Relaxed point defects in MgZnTe2 (I-42d)

Each is one defect in a periodic cell, named by the atoms that it adds and removes. Nearby atoms may have rearranged, and its site needn't be the most stable one. Unless it was free, the lattice is the bulk crystal's, which may come from another functional.

One interstitial H atom (HMg12Te24Zn12, charge +1), loosely relaxed in r2SCAN+rVV10:
49
Lattice="3.1439 -9.4318 -6.2116 3.1439 9.4318 -6.2116 9.4318 -3.1439 6.2116" pbc="T T T"
Mg 6.29 -3.129 -9.367
Zn 9.507 -0.149 -9.167
Mg 6.195 3.271 -9.217
Te 4.665 -4.786 -7.813
Te 4.721 1.439 -7.764
Te 7.835 -1.529 -7.699
Zn 6.617 -5.887 -6.564
Mg 9.481 -3.158 -6.172
Zn 6.297 0.014 -6.19
Zn 12.586 -0.004 -6.196
Zn 6.284 6.291 -6.196
H 5.654 -7.283 -5.433
Te 13.996 -4.727 -4.662
Te 4.826 -1.548 -4.655
Te 7.761 1.577 -4.664
Te 4.831 4.709 -4.669
Te 7.763 -4.695 -4.594
Te 11.131 -1.555 -4.644
Te 4.596 -8.113 -4.392
Mg 9.458 -6.332 -3.093
Zn 6.262 -3.088 -3.087
Zn 12.563 -3.142 -3.105
Mg 3.111 0.007 -3.132
Mg 9.436 0.01 -3.102
Zn 6.322 3.163 -3.139
Te 10.998 -10.872 -1.569
Te 10.986 -4.593 -1.565
Te 1.59 -1.694 -1.565
Te 7.856 -1.665 -1.553
Te 4.74 1.674 -1.595
Te 11.019 1.689 -1.566
Te 7.862 4.601 -1.555
Te 7.864 -7.979 -1.529
Te 4.74 -4.575 -1.529
Mg 12.471 6.189 -0.104
Mg 6.298 -6.282 0.014
Mg 12.567 -6.236 0.006
Zn 9.41 -3.146 -0.013
Mg 6.301 0.007 0.016
Mg 12.58 0.001 -0.018
Zn 9.432 3.123 -0.026
Te 10.89 -7.829 1.529
Te 4.603 -1.564 1.549
Te 10.893 -1.575 1.515
Te 7.987 1.568 1.546
Te 7.975 -4.705 1.555
Zn 9.427 -6.278 3.094
Mg 6.285 -3.146 3.099
Zn 9.432 -0.043 3.057

One interstitial H atom (HMg12Te24Zn12, charge -1), loosely relaxed in r2SCAN+rVV10:
49
Lattice="3.1439 -9.4318 -6.2116 3.1439 9.4318 -6.2116 9.4318 -3.1439 6.2116" pbc="T T T"
Mg 6.294 -0.024 -12.271
Mg 6.321 3.033 -9.376
Mg 6.449 -3.329 -9.061
Te 7.822 -1.313 -7.75
Te 4.652 1.451 -7.786
Te 4.528 -4.828 -7.716
H 7.772 -4.391 -7.681
Zn 6.914 -5.513 -6.844
Mg 9.161 -3.335 -6.406
Zn 12.499 -0.101 -6.167
Zn 6.214 0.041 -6.198
Zn 6.255 6.265 -6.194
Te 4.891 -7.776 -4.786
Te 11.026 -1.764 -4.741
Te 7.804 1.514 -4.686
Te 4.858 4.643 -4.658
Te 4.792 -1.555 -4.61
Te 14.121 -4.855 -4.539
Te 7.72 -4.72 -4.47
Zn 6.172 -9.326 -3.172
Zn 12.568 -3.223 -3.148
Mg 9.455 -0.12 -3.145
Zn 6.375 3.062 -3.133
Zn 12.544 3.096 -3.068
Mg 9.39 6.258 -3.082
Mg 9.444 -6.324 -3.031
Zn 6.225 -3.119 -3.021
Mg 3.083 0.001 -3.046
Te 4.744 1.674 -1.58
Te 10.971 -10.979 -1.491
Te 7.86 -8.026 -1.543
Te 4.658 -4.638 -1.54
Te 10.987 -4.605 -1.498
Te 1.518 -1.709 -1.516
Te 7.816 -1.662 -1.492
Te 10.961 1.621 -1.549
Te 7.899 4.523 -1.528
Mg 6.3 -6.306 -0.035
Zn 9.391 -3.155 0.025
Mg 12.561 -0.014 0.013
Mg 12.495 -6.29 0.107
Mg 6.225 0.008 0.069
Zn 9.48 3.121 0.068
Te 10.82 -7.935 1.598
Te 7.949 -4.743 1.575
Te 4.546 -1.59 1.597
Te 10.857 -1.577 1.581
Te 7.948 1.554 1.587
Zn 9.346 -0.072 3.146
